Relaxed structures from a DFT study of Bi on As's site at the antiphase boundary on (110) in GaAs (F-43m); after sliding sideways from the ideal structure

They can include metastable forms, forms that only their symmetry keeps from distorting, and reference structures, such as a clean host or a free molecule. Many lattices were held, and may come from another functional. Learned potentials proposed many of the starting structures, and made any amorphous part.

A periodic cell with the fault and a point defect at one site (107 As, 1 Bi and 108 Ga atoms), relaxed in r2SCAN:
216
Lattice="0 11.3437 0 -12.0318 0 0 0 0 36.1827" pbc="T T T"
Ga -10.027 2.998 0.915
Ga -6.02 2.995 0.948
Ga -2.002 2.995 0.947
As -8.022 4.417 0.936
As -4.011 4.403 0.93
As -0.001 4.418 0.935
Ga -6.01 8.681 0.941
Ga -2.013 8.682 0.941
As -8.022 10.092 0.938
As -4.012 10.102 0.934
As -0.002 10.092 0.938
Ga -10.028 8.676 0.95
Ga -8.018 0.163 2.94
Ga -4.011 0.155 2.947
Ga -0.005 0.163 2.94
As -10.028 1.585 2.923
Ga -4.011 5.813 2.925
Ga -8.006 5.861 2.918
Ga -0.018 5.861 2.918
As -5.994 7.252 2.941
As -2.029 7.252 2.941
As -6.015 1.578 2.965
As -2.008 1.578 2.965
As -10.028 7.257 2.962
Ga -10.028 3.134 4.829
As -4.012 4.429 4.944
As -7.996 4.475 4.921
As -0.028 4.476 4.921
As -7.999 10.065 4.922
As -0.026 10.065 4.922
Ga -6.019 3.02 4.96
Ga -2.005 3.02 4.96
Ga -10.028 8.681 4.976
Ga -6 8.66 4.956
Ga -2.025 8.66 4.956
As -4.013 10.097 4.953
Bi -10.028 1.448 6.908
As -5.983 1.506 6.94
As -2.041 1.506 6.94
As -10.028 7.166 6.947
As -6.015 7.157 6.95
As -2.01 7.158 6.95
Ga -4.012 0.041 7.058
Ga -8.025 5.706 7.059
Ga -4.012 5.699 7.054
Ga 0.001 5.705 7.059
Ga -7.85 11.262 7.053
Ga -0.174 11.262 7.053
Ga -4.012 9.875 8.949
Ga -8.02 4.232 8.98
Ga -4.013 4.201 8.95
Ga -0.005 4.231 8.979
As -10.027 8.428 9.049
Ga -7.983 9.835 8.975
Ga -0.04 9.835 8.974
As -6.023 2.75 9.056
As -2.002 2.751 9.055
As -5.99 8.386 9.077
As -2.034 8.386 9.077
As -10.028 2.835 9.203
Ga -6.017 1.229 11.024
Ga -2.006 1.229 11.023
Ga -10.028 6.912 11.027
As -12.03 11.167 11.045
As -8.026 11.166 11.046
As -4.012 11.163 11.048
Ga -10.028 1.246 11.074
As -8.01 5.516 11.071
As -4.012 5.463 11.065
As -0.014 5.516 11.07
Ga -5.995 6.893 11.054
Ga -2.03 6.893 11.054
As -6.022 2.666 13.028
As -2.001 2.667 13.028
As -10.028 8.351 13.027
As -6.011 8.354 13.036
As -2.012 8.354 13.035
As -10.027 2.674 13.071
Ga -8.023 4.092 13.06
Ga -4.012 4.072 13.066
Ga 0 4.093 13.059
Ga -8.022 9.766 13.052
Ga -4.011 9.774 13.061
Ga -0.001 9.767 13.051
Ga -6.021 1.254 15.044
Ga -2.001 1.255 15.044
Ga -10.027 6.928 15.04
Ga -6.015 6.929 15.043
Ga -2.008 6.929 15.044
Ga -10.027 1.255 15.07
As -8.02 5.513 15.056
As -4.011 5.508 15.052
As -0.002 5.513 15.055
As -8.023 11.179 15.056
As -4.011 11.189 15.057
As 0.001 11.18 15.055
As -10.026 2.678 17.069
As -6.017 2.676 17.051
As -2.004 2.677 17.051
Ga -8.021 4.095 17.055
Ga -4.011 4.093 17.051
Ga 0 4.096 17.054
As -10.027 8.345 17.051
As -6.014 8.346 17.054
As -2.008 8.346 17.054
Ga -8.021 9.761 17.052
Ga -4.011 9.766 17.052
Ga -0.001 9.762 17.051
As -4.011 5.512 19.049
As -8.021 11.184 19.049
As -4.011 11.186 19.049
As 0 11.183 19.048
Ga -10.027 1.256 19.071
Ga -6.017 1.258 19.06
Ga -2.004 1.258 19.06
As -8.02 5.514 19.051
As -0.001 5.514 19.051
Ga -10.027 6.929 19.062
Ga -6.015 6.929 19.063
Ga -2.006 6.929 19.063
Ga -8.021 4.094 21.046
Ga -4.01 4.093 21.045
Ga 0 4.094 21.047
Ga -8.02 9.766 21.045
Ga -4.01 9.767 21.044
Ga 0 9.766 21.045
As -10.026 2.678 21.078
As -6.016 2.677 21.072
As -2.005 2.677 21.072
As -6.015 8.35 21.074
As -2.006 8.35 21.073
As -10.026 8.35 21.072
As -8.021 5.499 23.046
As -4.01 5.498 23.045
As 0 5.5 23.046
As -8.021 11.17 23.046
As -4.01 11.171 23.046
As 0 11.17 23.045
Ga -10.026 1.237 23.073
Ga -6.016 1.236 23.07
Ga -2.005 1.237 23.07
Ga -10.026 6.909 23.07
Ga -6.015 6.908 23.071
Ga -2.006 6.909 23.071
As -10.026 2.759 25.035
As -6.016 2.759 25.035
As -2.005 2.759 25.035
As -10.026 8.431 25.035
As -6.015 8.43 25.035
As -2.006 8.431 25.035
Ga -8.02 4.214 25.141
Ga -4.01 4.214 25.141
Ga 0 4.214 25.141
Ga -8.02 9.885 25.141
Ga -4.01 9.886 25.141
Ga 0 9.885 25.141
Ga -8.021 0.044 27.03
Ga -4.01 0.044 27.03
Ga 0 0.044 27.03
Ga -8.021 5.716 27.03
Ga -4.01 5.715 27.031
Ga 0 5.716 27.03
As -10.026 1.499 27.135
As -6.016 1.499 27.137
As -2.005 1.499 27.137
As -10.026 7.171 27.137
As -6.015 7.171 27.137
As -2.005 7.171 27.137
Ga -10.026 3.021 29.097
Ga -6.016 3.02 29.101
Ga -2.005 3.02 29.101
As -8.021 4.431 29.126
As -4.01 4.43 29.127
As 0 4.431 29.126
Ga -10.026 8.693 29.101
Ga -6.015 8.693 29.101
Ga -2.006 8.693 29.101
As -8.02 10.102 29.126
As -4.01 10.104 29.127
As 0 10.102 29.126
Ga -8.021 0.162 31.127
Ga -4.01 0.163 31.127
Ga 0 0.162 31.126
As -10.026 1.579 31.092
As -6.016 1.58 31.1
As -2.005 1.58 31.1
Ga -8.021 5.836 31.125
Ga -4.01 5.834 31.126
Ga -0.001 5.837 31.124
As -10.026 7.252 31.099
As -6.015 7.251 31.098
As -2.006 7.252 31.098
Ga -10.027 3.002 33.096
Ga -6.017 3.002 33.11
Ga -2.004 3.002 33.11
As -8.022 4.419 33.121
As -4.011 4.417 33.123
As 0 4.42 33.121
Ga -10.027 8.67 33.112
Ga -6.015 8.671 33.109
Ga -2.007 8.671 33.109
As -8.021 10.085 33.122
As -4.011 10.089 33.124
As 0 10.086 33.122
Ga -8.022 0.162 35.118
Ga -4.011 0.172 35.118
Ga 0 0.163 35.118
As -10.027 1.58 35.097
As -6.02 1.582 35.118
As -2.003 1.582 35.118
Ga -8.021 5.836 35.121
Ga -4.011 5.834 35.122
Ga -0.002 5.837 35.12
As -10.027 7.254 35.124
As -6.015 7.254 35.12
As -2.007 7.255 35.12

A periodic cell with the fault and a point defect at one site (107 As, 1 Bi and 108 Ga atoms), relaxed in r2SCAN:
216
Lattice="0 11.3437 0 -12.0318 0 0 0 0 36.1827" pbc="T T T"
As -8.02 4.413 0.94
As -4.013 4.413 0.94
As 0 4.413 0.891
Ga -6.016 8.645 0.94
Ga -10.01 8.692 0.932
Ga -2.023 8.692 0.931
As -7.999 10.084 0.915
As -4.034 10.084 0.915
As -0.001 10.089 0.936
Ga -10.022 2.996 0.953
Ga -6.016 2.992 0.958
Ga -2.011 2.996 0.954
Ga -0.001 5.933 2.797
Ga -8.005 0.13 2.924
Ga -4.028 0.13 2.924
Ga -0.001 0.152 2.944
As -10.002 1.539 2.946
As -2.031 1.539 2.947
Ga -8.025 5.826 2.939
Ga -4.008 5.826 2.938
As -10.003 7.287 2.942
As -2.03 7.287 2.942
As -6.016 1.571 2.972
As -6.016 7.242 2.969
Ga -9.89 2.903 4.982
Ga -2.142 2.904 4.982
Ga -6.016 3.02 4.973
As -7.996 4.43 4.952
As -4.036 4.43 4.953
Bi 0 4.437 4.967
Ga -10.027 8.689 4.978
Ga -6.016 8.676 4.977
Ga -2.006 8.689 4.978
As -8.016 10.094 4.951
As -4.017 10.094 4.951
As -0.001 10.097 4.951
As -6.016 1.495 6.945
As -9.998 1.442 6.974
As -2.035 1.443 6.974
As -10.012 7.203 6.984
As -6.016 7.16 6.953
As -2.021 7.203 6.984
Ga -7.992 0.004 7.073
Ga -4.041 0.005 7.073
Ga -0.001 0.022 7.056
Ga -8.026 5.707 7.06
Ga -4.007 5.707 7.06
Ga 0 5.828 7.221
Ga -8.021 4.207 8.951
Ga -4.012 4.207 8.951
Ga -0.001 4.214 8.997
Ga -7.992 9.877 8.977
Ga -4.04 9.877 8.977
Ga 0 9.887 8.964
As -10.024 2.751 9.051
As -6.016 2.751 9.053
As -2.009 2.751 9.051
As -6.016 8.396 9.074
As -10.009 8.455 9.087
As -2.023 8.455 9.087
Ga -10.027 1.241 11.027
Ga -6.016 1.247 11.035
Ga -2.006 1.241 11.027
Ga -10.026 6.907 11.034
Ga -6.017 6.885 11.037
Ga -2.007 6.907 11.034
As -8.027 5.486 11.053
As -4.006 5.487 11.053
As 0 5.494 11.091
As -8.016 11.179 11.06
As -4.017 11.179 11.059
As 0 11.176 11.055
As -10.028 2.675 13.033
As -6.016 2.684 13.033
As -2.005 2.675 13.033
As -6.016 8.346 13.024
As -10.026 8.35 13.031
As -2.006 8.35 13.031
Ga -8.026 4.093 13.059
Ga -4.007 4.093 13.06
Ga 0 4.093 13.084
Ga -8.02 9.767 13.056
Ga -4.012 9.767 13.055
Ga 0 9.768 13.054
Ga -10.026 1.255 15.042
Ga -6.016 1.258 15.04
Ga -2.006 1.255 15.042
Ga -10.027 6.933 15.045
Ga -6.016 6.931 15.039
Ga -2.006 6.933 15.045
As -8.023 5.515 15.053
As -4.01 5.515 15.053
As -0.001 5.517 15.069
As -8.02 11.183 15.054
As -4.013 11.183 15.054
As 0 11.183 15.053
As -6.016 2.678 17.049
Ga -8.022 4.095 17.05
Ga -4.01 4.095 17.05
As -10.027 2.676 17.05
As -2.006 2.676 17.05
Ga 0 4.094 17.059
As -6.016 8.348 17.05
As -10.026 8.35 17.054
As -2.006 8.351 17.054
Ga -8.02 9.766 17.052
Ga -4.012 9.767 17.052
Ga 0 9.767 17.051
As -8.022 5.514 19.047
As -4.011 5.514 19.047
As -8.021 11.187 19.048
As -4.012 11.187 19.048
As 0 11.187 19.047
Ga -10.026 1.259 19.06
Ga -6.016 1.26 19.058
Ga -2.006 1.259 19.06
As 0 5.514 19.053
Ga -10.027 6.93 19.061
Ga -6.016 6.93 19.059
Ga -2.006 6.93 19.061
Ga -8.022 4.095 21.043
Ga -4.011 4.095 21.043
Ga 0 4.094 21.046
Ga -8.021 9.767 21.043
Ga -4.012 9.767 21.043
Ga 0 9.768 21.042
As -10.027 2.678 21.071
As -6.016 2.679 21.07
As -2.006 2.678 21.071
As -6.016 8.35 21.07
As -10.027 8.351 21.071
As -2.006 8.351 21.071
As -8.022 5.499 23.043
As -4.011 5.499 23.043
As 0 5.5 23.043
As -8.021 11.171 23.043
As -4.012 11.171 23.043
As -0.001 11.171 23.043
Ga -10.026 1.237 23.068
Ga -6.016 1.237 23.068
Ga -2.006 1.237 23.068
Ga -10.027 6.91 23.069
Ga -6.016 6.909 23.068
Ga -2.006 6.91 23.068
As -10.027 2.759 25.033
As -6.017 2.759 25.032
As -2.006 2.759 25.033
As -10.027 8.432 25.033
As -6.017 8.43 25.032
As -2.007 8.431 25.033
Ga -8.022 4.214 25.139
Ga -4.011 4.214 25.139
Ga -0.001 4.213 25.137
Ga -8.021 9.886 25.139
Ga -4.012 9.886 25.139
Ga -0.001 9.886 25.139
Ga -8.021 0.044 27.027
Ga -4.012 0.044 27.027
Ga -0.001 0.044 27.028
Ga -8.023 5.715 27.028
Ga -4.011 5.715 27.028
Ga -0.001 5.716 27.022
As -10.027 1.498 27.134
As -6.017 1.5 27.134
As -2.007 1.498 27.134
As -10.027 7.171 27.134
As -6.017 7.169 27.134
As -2.006 7.171 27.134
Ga -10.027 3.02 29.099
Ga -6.017 3.02 29.099
Ga -2.006 3.02 29.099
As -8.022 4.431 29.125
As -4.011 4.43 29.125
As -0.001 4.43 29.115
Ga -10.027 8.693 29.097
Ga -6.017 8.69 29.098
Ga -2.007 8.693 29.098
As -8.021 10.102 29.122
As -4.013 10.102 29.122
As -0.001 10.102 29.123
Ga -8.02 0.161 31.122
Ga -4.013 0.161 31.122
Ga -0.001 0.16 31.125
As -10.026 1.576 31.096
As -6.017 1.58 31.097
As -2.007 1.576 31.096
Ga -8.023 5.836 31.124
Ga -4.01 5.836 31.124
Ga -0.001 5.837 31.11
As -10.027 7.254 31.095
As -6.017 7.251 31.098
As -2.006 7.253 31.095
Ga -10.027 2.996 33.106
Ga -6.016 3.005 33.105
Ga -2.006 2.996 33.106
As -8.025 4.415 33.119
As -4.008 4.415 33.119
As -0.001 4.412 33.096
Ga -10.026 8.672 33.109
Ga -6.016 8.669 33.11
Ga -2.007 8.671 33.109
As -8.02 10.088 33.12
As -4.013 10.088 33.12
As -0.001 10.088 33.124
Ga -8.014 0.171 35.112
Ga -4.019 0.171 35.112
Ga 0 0.165 35.122
As -10.026 1.582 35.121
As -6.016 1.594 35.116
As -2.006 1.582 35.121
Ga -8.026 5.829 35.119
Ga -4.007 5.828 35.119
Ga 0 5.83 35.085
As -6.016 7.237 35.112
As -10.027 7.252 35.117
As -2.005 7.252 35.117

A periodic cell with the fault and a point defect at one site (107 As, 1 Bi and 108 Ga atoms), relaxed in r2SCAN:
216
Lattice="0 11.3437 0 -12.0318 0 0 0 0 36.1827" pbc="T T T"
Ga -10.026 3.094 0.817
As -7.996 4.45 0.919
As -4.01 4.406 0.943
As -0.024 4.449 0.919
Ga -5.996 8.636 0.935
Ga -2.026 8.637 0.935
As -7.996 10.041 0.917
As -0.026 10.042 0.917
As -4.011 10.08 0.946
Ga -6.018 2.989 0.953
Ga -2.003 2.989 0.953
Ga -10.027 8.657 0.957
Ga -7.88 0.04 2.947
Ga -0.14 0.04 2.947
Ga -8.02 5.834 2.947
Ga -4.01 5.819 2.948
Ga -0.002 5.834 2.947
Ga -4.01 0.157 2.951
Bi -10.026 1.571 2.989
As -5.99 1.575 2.977
As -2.03 1.575 2.977
As -10.027 7.247 2.976
As -6.009 7.243 2.973
As -2.013 7.244 2.973
Ga -6.018 3.011 4.988
Ga -2.004 3.012 4.989
As -4.011 4.422 4.958
As -7.993 4.471 4.983
As -0.029 4.471 4.983
Ga -10.027 8.679 4.983
Ga -5.998 8.653 5.003
Ga -2.025 8.654 5.003
As -7.994 10.056 4.984
As -4.011 10.091 4.957
As -0.028 10.056 4.984
Ga -10.027 3.132 5.133
As -10.028 1.517 6.994
As -6.015 1.493 6.955
As -2.008 1.494 6.955
As -10.027 7.17 6.961
As -5.998 7.161 6.983
As -2.025 7.16 6.983
Ga -8.022 0.046 7.057
Ga -4.011 0.033 7.055
Ga -0.002 0.045 7.058
Ga -8.007 5.732 7.083
Ga -4.012 5.686 7.073
Ga -0.015 5.731 7.083
Ga -12.029 4.21 8.961
Ga -8.026 4.211 8.961
Ga -4.012 4.193 8.961
Ga -12.03 9.889 8.953
Ga -8.025 9.89 8.952
Ga -4.011 9.896 8.961
As -6.022 2.749 9.062
As -2.001 2.749 9.062
As -10.027 2.754 9.103
As -10.027 8.432 9.061
As -6.012 8.44 9.07
As -2.011 8.44 9.069
Ga -6.02 1.235 11.031
Ga -2.002 1.235 11.031
As -4.011 5.497 11.048
Ga -10.027 6.909 11.028
Ga -6.015 6.912 11.03
Ga -2.008 6.912 11.03
Ga -10.027 1.233 11.055
As -8.02 5.501 11.055
As -0.003 5.501 11.054
As -8.023 11.166 11.056
As -4.011 11.176 11.057
As 0 11.166 11.056
As -10.027 2.681 13.041
As -6.017 2.68 13.026
As -2.005 2.68 13.026
As -10.027 8.348 13.028
As -6.014 8.349 13.03
As -2.008 8.349 13.03
Ga -8.021 4.097 13.057
Ga -4.011 4.096 13.052
Ga -0.001 4.098 13.056
Ga -8.021 9.763 13.056
Ga -4.011 9.768 13.055
Ga -0.001 9.763 13.056
Ga -10.027 1.259 15.047
Ga -6.017 1.259 15.037
Ga -2.005 1.26 15.038
Ga -10.027 6.931 15.04
Ga -6.015 6.93 15.041
Ga -2.007 6.931 15.041
As -8.021 5.515 15.053
As -4.011 5.513 15.05
As -0.001 5.515 15.052
As -8.022 11.186 15.05
As -4.011 11.188 15.05
As -0.001 11.186 15.05
As -6.017 2.678 17.047
As -2.005 2.678 17.048
Ga -8.022 4.096 17.049
Ga -4.011 4.094 17.048
Ga -0.001 4.096 17.049
As -10.027 8.351 17.048
As -6.016 8.351 17.048
As -2.007 8.35 17.049
Ga -8.022 9.767 17.048
Ga -4.011 9.769 17.048
Ga -0.001 9.768 17.048
As -10.027 2.679 17.053
As -8.021 5.516 19.045
As -4.011 5.514 19.044
As -0.001 5.516 19.045
As -8.022 11.187 19.045
As -4.011 11.188 19.045
As 0 11.187 19.045
Ga -10.027 1.259 19.059
Ga -6.017 1.26 19.055
Ga -2.005 1.26 19.057
Ga -10.027 6.932 19.057
Ga -6.016 6.932 19.056
Ga -2.006 6.931 19.057
Ga -8.021 4.096 21.04
Ga -4.011 4.095 21.04
Ga -0.001 4.097 21.04
Ga -8.021 9.767 21.04
Ga -4.011 9.768 21.04
Ga -0.001 9.768 21.04
As -10.027 2.68 21.068
As -6.016 2.679 21.067
As -2.005 2.68 21.068
As -10.027 8.351 21.068
As -6.016 8.351 21.067
As -2.006 8.351 21.068
As -8.021 5.5 23.04
As -4.011 5.498 23.041
As -0.001 5.5 23.04
As -8.022 11.171 23.04
As -4.011 11.171 23.04
As 0 11.171 23.04
Ga -10.027 1.237 23.063
Ga -6.016 1.237 23.065
Ga -2.006 1.238 23.065
Ga -10.027 6.91 23.066
Ga -6.016 6.909 23.065
Ga -2.006 6.91 23.065
As -10.026 2.759 25.025
As -6.017 2.758 25.03
As -2.006 2.758 25.03
As -10.027 8.431 25.031
As -6.016 8.43 25.029
As -2.007 8.431 25.029
Ga -8.021 4.214 25.136
Ga -4.011 4.213 25.137
Ga 0 4.213 25.135
Ga -8.021 9.886 25.137
Ga -4.011 9.887 25.136
Ga -0.001 9.885 25.136
Ga -8.021 0.042 27.026
Ga -4.011 0.043 27.026
Ga -0.001 0.042 27.026
Ga -8.021 5.715 27.024
Ga -4.011 5.713 27.026
Ga -0.001 5.715 27.024
As -10.027 1.498 27.125
As -6.017 1.498 27.132
As -2.006 1.498 27.133
As -10.027 7.169 27.131
As -6.015 7.169 27.129
As -2.006 7.169 27.13
Ga -10.027 3.021 29.084
Ga -6.018 3.02 29.097
Ga -2.004 3.021 29.097
As -8.022 4.431 29.12
As -4.011 4.429 29.122
As 0 4.431 29.12
Ga -10.027 8.688 29.098
Ga -6.015 8.689 29.095
Ga -2.007 8.689 29.095
As -8.021 10.097 29.12
As -4.011 10.101 29.122
As -0.001 10.097 29.12
Ga -8.022 0.157 31.12
Ga -4.011 0.167 31.119
Ga 0 0.157 31.12
As -10.027 1.573 31.071
As -6.02 1.576 31.093
As -2.002 1.577 31.093
Ga -8.021 5.832 31.123
Ga -4.011 5.83 31.124
Ga -0.001 5.833 31.123
As -10.027 7.249 31.099
As -6.015 7.249 31.094
As -2.007 7.25 31.094
Ga -10.027 2.991 33.074
Ga -6.02 2.991 33.107
Ga -2.001 2.991 33.107
As -8.022 4.412 33.118
As -4.011 4.397 33.112
As 0.001 4.412 33.118
Ga -10.027 8.671 33.111
Ga -6.009 8.676 33.1
Ga -2.013 8.677 33.1
As -8.02 10.086 33.122
As -4.011 10.098 33.116
As -0.001 10.087 33.121
Ga -8.016 0.159 35.124
Ga -4.011 0.155 35.128
Ga -0.005 0.16 35.124
As -10.026 1.577 35.077
As -6.015 1.576 35.123
As -2.007 1.577 35.123
Ga -4.01 5.806 35.109
Ga -8.004 5.853 35.103
Ga -0.017 5.853 35.103
As -5.992 7.246 35.096
As -2.028 7.246 35.096
As -10.026 7.25 35.118

A periodic cell with the fault and a point defect at one site (107 As, 1 Bi and 108 Ga atoms), relaxed in r2SCAN:
216
Lattice="0 11.3437 0 -12.0318 0 0 0 0 36.1827" pbc="T T T"
As -7.996 4.413 0.95
As -8.015 10.08 0.95
As -4.017 10.08 0.95
Ga -9.891 2.882 0.965
Ga -2.142 2.882 0.965
Ga -6.016 2.997 0.963
As -4.035 4.414 0.95
Bi -0.001 4.416 0.952
Ga -10.026 8.671 0.963
Ga -6.016 8.656 0.962
Ga -2.006 8.671 0.963
As 0 10.085 0.951
Ga -8.001 0.128 2.974
Ga -4.031 0.128 2.974
Ga 0 0.15 2.956
As -10.001 1.535 3.009
As -2.031 1.535 3.009
As -6.016 1.573 2.979
Ga -8.024 5.826 2.959
Ga -4.009 5.826 2.959
As -6.016 7.242 2.981
As -10.001 7.289 3.01
As -2.032 7.289 3.01
Ga -0.001 5.94 3.104
Ga -10.022 3.018 4.986
Ga -6.016 3.012 4.983
Ga -2.01 3.018 4.987
As -8.02 4.427 4.962
As -4.013 4.427 4.962
As -0.001 4.43 5.013
Ga -10.008 8.714 5.009
Ga -6.016 8.661 5.001
Ga -2.025 8.714 5.009
As -7.996 10.097 4.988
As -4.037 10.097 4.988
As -0.001 10.101 4.967
As -10.027 1.498 6.957
As -6.016 1.509 6.964
As -2.006 1.498 6.957
As -10.029 7.171 6.961
As -6.016 7.151 6.966
As -2.004 7.171 6.962
Ga 0 0.043 7.062
Ga -8.014 0.051 7.072
Ga -4.018 0.051 7.072
Ga -8.029 5.708 7.064
Ga -4.004 5.708 7.064
Ga 0 5.714 7.102
Ga -8.027 4.212 8.956
Ga -4.005 4.212 8.957
Ga 0 4.211 8.981
Ga -8.02 9.886 8.956
Ga -4.012 9.886 8.956
Ga 0 9.885 8.953
As -10.028 2.754 9.063
As -6.016 2.766 9.065
As -2.005 2.754 9.063
As -10.025 8.431 9.063
As -6.016 8.427 9.059
As -2.007 8.431 9.063
Ga -10.027 1.233 11.027
Ga -6.016 1.238 11.026
Ga -2.005 1.233 11.028
Ga -10.027 6.91 11.029
Ga -6.016 6.909 11.026
Ga -2.006 6.911 11.029
As -8.023 5.5 11.051
As -4.01 5.5 11.051
As 0 5.501 11.067
As -8.02 11.17 11.053
As -4.012 11.17 11.053
As 0 11.168 11.051
As -10.027 2.677 13.025
As -6.016 2.679 13.025
As -2.006 2.677 13.025
As -6.016 8.349 13.025
As -10.026 8.351 13.027
As -2.006 8.351 13.027
Ga -8.022 4.095 13.051
Ga -4.01 4.095 13.051
Ga 0 4.094 13.061
Ga -8.02 9.766 13.054
Ga -4.012 9.766 13.054
Ga 0 9.766 13.052
Ga -10.026 1.258 15.037
Ga -6.016 1.259 15.036
Ga -2.006 1.258 15.037
As -8.022 5.513 15.048
As -4.01 5.513 15.048
Ga -10.026 6.93 15.038
Ga -6.016 6.929 15.036
Ga -2.005 6.93 15.038
As -8.021 11.186 15.049
As -4.011 11.186 15.049
As 0 11.186 15.048
As 0 5.514 15.054
As -10.026 2.677 17.046
As -6.016 2.678 17.044
As -2.005 2.677 17.046
Ga -8.022 4.094 17.045
Ga -4.01 4.095 17.045
Ga 0 4.094 17.047
As -10.026 8.349 17.046
As -6.016 8.349 17.044
As -2.006 8.349 17.046
Ga -8.021 9.766 17.045
Ga -4.011 9.766 17.046
Ga 0 9.767 17.045
As -8.021 5.514 19.042
As -4.01 5.514 19.042
As 0 5.515 19.042
As -8.02 11.186 19.042
As -4.011 11.186 19.042
As 0 11.186 19.042
Ga -10.026 1.258 19.054
Ga -6.016 1.259 19.053
Ga -2.005 1.258 19.054
Ga -10.026 6.931 19.054
Ga -6.016 6.93 19.053
Ga -2.005 6.931 19.054
Ga -8.021 4.094 21.037
Ga -4.01 4.094 21.037
Ga 0 4.094 21.034
Ga -8.02 9.766 21.037
Ga -4.011 9.766 21.037
Ga 0 9.767 21.038
As -10.026 2.678 21.064
As -6.016 2.678 21.064
As -2.005 2.678 21.064
As -6.016 8.349 21.065
As -10.026 8.351 21.065
As -2.005 8.351 21.065
As -8.021 5.497 23.038
As -4.01 5.497 23.038
As 0 5.499 23.032
As -8.02 11.171 23.037
As -4.011 11.171 23.037
As 0 11.171 23.038
Ga -10.026 1.237 23.062
Ga -6.016 1.237 23.062
Ga -2.005 1.237 23.062
Ga -10.026 6.909 23.061
Ga -6.016 6.906 23.062
Ga -2.005 6.909 23.061
As -10.026 2.757 25.028
As -6.015 2.758 25.028
As -2.005 2.757 25.028
As -10.025 8.431 25.025
As -6.015 8.428 25.026
As -2.006 8.431 25.025
Ga -8.021 4.213 25.135
Ga -4.01 4.213 25.135
Ga 0 4.212 25.124
Ga -8.019 9.884 25.132
Ga -4.012 9.884 25.132
Ga 0 9.884 25.132
Ga -8.019 0.041 27.021
Ga -4.012 0.041 27.021
Ga 0 0.039 27.024
Ga -8.023 5.716 27.023
Ga -4.009 5.716 27.023
Ga 0 5.717 27.006
As -10.026 1.493 27.128
As -6.016 1.499 27.129
As -2.005 1.493 27.128
As -10.027 7.172 27.127
As -6.016 7.169 27.129
As -2.004 7.172 27.127
Ga -10.027 3.015 29.092
Ga -6.016 3.025 29.092
Ga -2.005 3.015 29.092
As -8.025 4.428 29.117
As -4.007 4.428 29.117
As 0 4.425 29.093
Ga -10.025 8.691 29.094
Ga -6.015 8.689 29.096
Ga -2.006 8.691 29.095
As -8.019 10.102 29.118
As -4.012 10.102 29.118
As 0 10.101 29.123
Ga -8.014 0.169 31.114
Ga -4.017 0.169 31.114
Ga 0 0.163 31.124
As -10.025 1.579 31.097
As -6.016 1.59 31.091
As -2.006 1.579 31.097
Ga -8.025 5.826 31.12
Ga -4.006 5.826 31.12
Ga 0 5.828 31.084
As -10.027 7.249 31.092
As -6.016 7.233 31.086
As -2.005 7.249 31.092
Ga -10.021 2.996 33.113
Ga -6.016 2.991 33.117
Ga -2.01 2.997 33.113
As -8.019 4.412 33.124
As -4.012 4.412 33.124
As 0 4.414 33.074
Ga -6.016 8.643 33.097
Ga -10.009 8.692 33.091
Ga -2.023 8.692 33.091
As -7.997 10.083 33.099
As -4.034 10.083 33.099
As 0 10.087 33.119
Ga 0 5.937 34.98
Ga -8.002 0.13 35.108
Ga -4.029 0.13 35.109
Ga 0 0.151 35.128
As -10.001 1.538 35.103
As -2.031 1.538 35.104
As -6.016 1.574 35.13
Ga -8.023 5.827 35.123
Ga -4.008 5.827 35.123
As -6.016 7.244 35.127
As -10.001 7.289 35.101
As -2.03 7.29 35.101
